Relaxed structures: P63/mmc Co(0001) on R-3m Bi2Te3(0001)

3 cells of Co(0001) on 1 of Bi2Te3(0001), with [01-10] along [1-210]; the film is strained by +2.8% and +2.8% in the plane and −3.1% along its normal. The learned potential PET-MAD placed the film on the substrate, for up to three pairs of terminations. DFT then relaxed up to 6 Å on each side of the interface, with the rest of the substrate held and the rest of the film rigid, and the same atoms of each slab alone.

The interface (Bi6Co18Te9), relaxed in r2SCAN+rVV10:
33
Lattice="4.3932 0 0 -2.1966 3.8046 0 0 0 53.76" pbc="T T F"
Te 0.007 0.005 6.677
Bi 2.203 1.273 8.384
Te 0.003 2.54 10.448
Bi 0 0 12.484
Te 2.197 1.268 14.203
Te 0 2.536 17.216
Bi 0 0 18.935
Te 2.197 1.268 20.973
Bi 0 2.536 23.012
Te 0 0 24.73
Te 2.197 1.268 27.743
Bi 0 2.536 29.462
Te 4.392 0.001 31.497
Bi 2.193 1.265 33.438
Te -0.011 2.537 35.25
Co 1.436 0.007 37.445
Co 3.638 1.243 37.444
Co 1.468 2.533 37.445
Co 2.18 1.259 39.338
Co -0.017 2.528 39.328
Co 2.181 3.796 39.339
Co 3.647 1.262 41.363
Co 1.449 2.528 41.364
Co -0.748 3.796 41.364
Co 2.184 1.264 43.298
Co -0.013 2.532 43.298
Co 2.184 3.8 43.298
Co 3.648 1.264 45.236
Co 1.451 2.532 45.236
Co -0.745 3.8 45.236
Co 2.184 1.264 47.175
Co -0.013 2.532 47.175
Co 2.184 3.8 47.175

The strained slab of P63/mmc Co(0001) alone (Co18), relaxed in r2SCAN+rVV10:
18
Lattice="4.3932 0 0 -2.1966 3.8046 0 0 0 23.04" pbc="T T F"
Co 3.644 1.255 6.654
Co 1.447 2.523 6.654
Co -0.75 3.791 6.654
Co 2.178 1.253 8.535
Co -0.019 2.521 8.535
Co 2.178 3.789 8.535
Co 3.646 1.259 10.559
Co 1.45 2.527 10.559
Co -0.747 3.795 10.559
Co 2.182 1.26 12.489
Co -0.014 2.528 12.489
Co 2.182 3.796 12.489
Co 3.647 1.26 14.428
Co 1.45 2.528 14.428
Co -0.747 3.796 14.428
Co 2.182 1.26 16.367
Co -0.014 2.528 16.367
Co 2.182 3.796 16.367
